Relaxed structures: Pm-3n Nb3Te(110) on P4/mmm TiAlN2(001) [rock salt (100)]

2 cells of Nb3Te(110) on 9 of TiAlN2(001), with [1-1-1] along [100]; the film is strained by +2.2% and −3.6% in the plane and +0.9% along its normal. The learned potential PET-MAD placed the film on the substrate, for up to three pairs of terminations. DFT then relaxed up to 6 Å on each side of the interface, with the rest of the substrate held and the rest of the film rigid, and the same atoms of each slab alone.

The interface (27 Al, 54 N, 48 Nb, 16 Te and 27 Ti atoms), relaxed in r2SCAN+rVV10:
172
Lattice="-8.7701 0 0 -2.9234 -8.7701 0 0 0 40.32" pbc="T T F"
N -10.236 -7.308 6.937
N -7.313 -7.308 6.937
N -4.39 -7.308 6.937
N -7.313 -4.385 6.937
N -4.39 -4.385 6.937
N -1.466 -4.385 6.937
N -7.313 -1.461 6.937
N -4.39 -1.461 6.937
N -1.466 -1.461 6.937
Al -8.77 -8.768 7.024
Al -5.847 -8.768 7.024
Al -2.924 -8.768 7.024
Al -8.77 -5.844 7.024
Al -5.847 -5.844 7.024
Al -2.924 -5.844 7.024
Al -8.77 -2.921 7.024
Al -5.847 -2.921 7.024
Al -2.924 -2.921 7.024
Ti -10.232 -7.309 9.096
Ti -7.309 -7.309 9.096
Ti -4.386 -7.309 9.096
N -8.771 -5.847 9.102
N -5.847 -5.847 9.102
N -2.924 -5.847 9.102
Ti -7.309 -4.385 9.096
Ti -4.386 -4.385 9.096
Ti -1.462 -4.385 9.096
N -8.771 -2.924 9.102
N -5.847 -2.924 9.102
N -2.924 -2.924 9.102
Ti -7.309 -1.462 9.096
Ti -4.386 -1.462 9.096
Ti -1.462 -1.462 9.096
N -5.847 0 9.102
N -2.924 0 9.102
N -0.001 0 9.102
N -10.232 -7.308 11.18
N -7.308 -7.308 11.18
N -4.385 -7.308 11.18
Al -8.77 -5.847 11.18
Al -5.847 -5.847 11.18
Al -2.923 -5.847 11.18
N -7.308 -4.385 11.18
N -4.385 -4.385 11.18
N -1.462 -4.385 11.18
Al -8.77 -2.923 11.18
Al -5.847 -2.923 11.18
Al -2.923 -2.923 11.18
N -7.308 -1.462 11.18
N -4.385 -1.462 11.18
N -1.462 -1.462 11.18
Al -5.847 0 11.18
Al -2.923 0 11.18
Al 0 0 11.18
N -8.773 -5.84 13.246
N -8.769 -2.921 13.232
N -5.847 -2.923 13.237
N -2.925 -2.925 13.232
N -2.921 -0.006 13.246
Ti -10.217 -7.296 13.287
Ti -7.308 -7.308 13.287
Ti -4.401 -7.319 13.287
N -5.839 -5.832 13.256
N -2.928 -5.841 13.259
Ti -10.22 -4.364 13.287
Ti -7.324 -4.386 13.291
Ti -4.378 -4.356 13.287
Ti -7.316 -1.491 13.287
Ti -4.369 -1.461 13.292
Ti -1.473 -1.482 13.288
N -8.765 -0.005 13.259
N -5.855 -0.014 13.256
N -10.222 -7.295 15.314
N -7.308 -7.307 15.305
N -4.395 -7.32 15.313
Al -8.786 -5.814 15.435
Al -5.84 -5.809 15.376
Al -2.913 -5.813 15.374
N -10.225 -4.374 15.372
N -7.318 -4.377 15.373
N -4.387 -4.344 15.36
N -7.307 -1.503 15.358
N -4.375 -1.47 15.371
N -1.469 -1.472 15.372
Al -8.777 -0.032 15.373
Al -5.856 -0.036 15.371
Al -2.908 -0.031 15.434
Al -8.781 -2.944 15.516
Al -5.847 -2.923 15.494
Al -2.913 -2.903 15.517
N -11.687 -8.769 17.305
N -5.829 -5.848 17.308
N -2.929 -5.847 17.309
N -5.865 0 17.299
N -5.84 -8.727 17.421
Ti -7.313 -7.31 17.381
N -8.776 -5.885 17.421
Ti -10.278 -7.364 17.489
Ti -4.335 -7.251 17.475
N -8.773 -2.96 17.452
N -5.847 -2.922 17.519
N -2.921 -2.885 17.454
Ti -7.3 -1.463 17.646
Ti -7.269 -4.465 17.732
Ti -1.512 -4.478 17.748
Ti -4.395 -4.381 17.654
Ti -4.424 -1.379 17.726
Ti -1.41 -1.367 17.743
Nb -5.763 -8.001 19.56
Nb -8.856 -6.586 19.568
Nb -8.681 -3.101 19.617
Nb -3.015 -2.727 19.617
Nb -5.85 -2.909 19.882
Nb -2.924 -7.278 20.456
Nb -4.399 -5.186 20.514
Nb -7.318 -0.619 20.499
Nb -7.278 -5.577 21.235
Nb -4.424 -0.232 21.231
Nb -10.232 -4.546 21.285
Nb -1.47 -1.264 21.279
Te -9.467 -7.258 22.314
Te -5.158 -7.326 22.312
Te -8.001 -2.902 22.309
Te -3.702 -2.905 22.31
Nb -2.919 -5.631 23.223
Nb -5.856 -4.585 23.241
Nb -5.847 -1.225 23.238
Nb -8.783 -0.178 23.219
Nb -7.313 -7.289 24.185
Nb -8.768 -5.083 24.16
Nb -1.466 -2.904 24.168
Nb -2.936 -0.727 24.161
Nb -10.238 -7.822 25.094
Nb -4.389 -6.757 25.093
Nb -4.391 -3.437 25.094
Nb -7.313 -2.372 25.093
Te -6.583 -5.097 26.037
Te -2.198 -5.097 26.036
Te -5.121 -0.712 26.036
Te -0.737 -0.712 26.037
Nb -5.855 -7.824 26.98
Nb -8.774 -6.754 26.981
Nb -8.778 -3.439 26.98
Nb -2.927 -2.369 26.981
Nb -2.929 -7.29 27.89
Nb -4.39 -5.098 27.931
Nb -5.852 -2.905 27.89
Nb -7.314 -0.713 27.931
Nb -7.314 -5.631 28.848
Nb -10.238 -4.563 28.848
Nb -1.467 -1.246 28.848
Nb -4.391 -0.178 28.848
Te -9.51 -7.284 29.764
Te -5.118 -7.291 29.762
Te -8.042 -2.906 29.762
Te -3.663 -2.899 29.764
Nb -2.967 -5.65 30.743
Nb -5.815 -4.536 30.745
Nb -5.89 -1.265 30.743
Nb -8.738 -0.151 30.745
Nb -7.312 -7.29 31.597
Nb -8.775 -5.098 31.553
Nb -1.466 -2.905 31.597
Nb -2.928 -0.713 31.553
Nb -10.178 -7.745 32.53
Nb -4.449 -6.831 32.531
Nb -4.331 -3.36 32.53
Nb -7.373 -2.446 32.531
Te -6.595 -5.111 33.513
Te -2.186 -5.081 33.514
Te -5.109 -0.696 33.514
Te -0.749 -0.726 33.513

The strained slab of Pm-3n Nb3Te(110) alone (48 Nb and 16 Te atoms), relaxed in r2SCAN+rVV10:
64
Lattice="-8.7701 0 0 -2.9234 -8.7701 0 0 0 28" pbc="T T F"
Nb -5.724 -7.692 7.049
Nb -8.911 -6.871 7.049
Nb -8.647 -3.307 7.048
Nb -3.063 -2.486 7.049
Nb -2.932 -7.281 7.992
Nb -4.396 -5.09 7.987
Nb -5.856 -2.896 7.99
Nb -7.317 -0.704 7.987
Nb -7.343 -5.655 8.622
Nb -10.215 -4.522 8.621
Nb -1.496 -1.27 8.622
Nb -4.368 -0.137 8.621
Te -9.49 -7.266 9.754
Te -5.145 -7.297 9.753
Te -8.068 -2.911 9.753
Te -3.643 -2.881 9.753
Nb -2.916 -5.606 10.644
Nb -5.873 -4.572 10.644
Nb -5.839 -1.221 10.644
Nb -8.796 -0.187 10.644
Nb -7.318 -7.282 11.611
Nb -8.779 -5.089 11.564
Nb -1.471 -2.897 11.611
Nb -2.932 -0.704 11.565
Nb -10.242 -7.814 12.521
Nb -4.394 -6.749 12.52
Nb -4.395 -3.429 12.521
Nb -7.317 -2.364 12.52
Te -6.587 -5.089 13.464
Te -2.202 -5.089 13.463
Te -5.125 -0.704 13.463
Te -0.741 -0.704 13.464
Nb -5.859 -7.816 14.407
Nb -8.778 -6.747 14.408
Nb -8.782 -3.431 14.407
Nb -2.931 -2.361 14.408
Nb -2.933 -7.282 15.317
Nb -5.856 -2.897 15.317
Nb -4.394 -5.09 15.358
Nb -7.318 -0.705 15.358
Nb -7.318 -5.623 16.275
Nb -10.242 -4.555 16.274
Nb -1.471 -1.238 16.275
Nb -4.395 -0.17 16.274
Te -9.514 -7.276 17.191
Te -5.122 -7.284 17.189
Te -8.046 -2.898 17.189
Te -3.667 -2.891 17.191
Nb -2.971 -5.642 18.17
Nb -5.819 -4.528 18.171
Nb -5.894 -1.257 18.17
Nb -8.742 -0.143 18.171
Nb -7.316 -7.282 19.024
Nb -8.779 -5.09 18.98
Nb -1.47 -2.897 19.024
Nb -2.932 -0.705 18.98
Nb -10.182 -7.737 19.957
Nb -4.453 -6.823 19.957
Nb -4.335 -3.352 19.957
Nb -7.377 -2.438 19.957
Te -6.599 -5.103 20.939
Te -2.19 -5.073 20.94
Te -5.113 -0.688 20.94
Te -0.753 -0.718 20.939
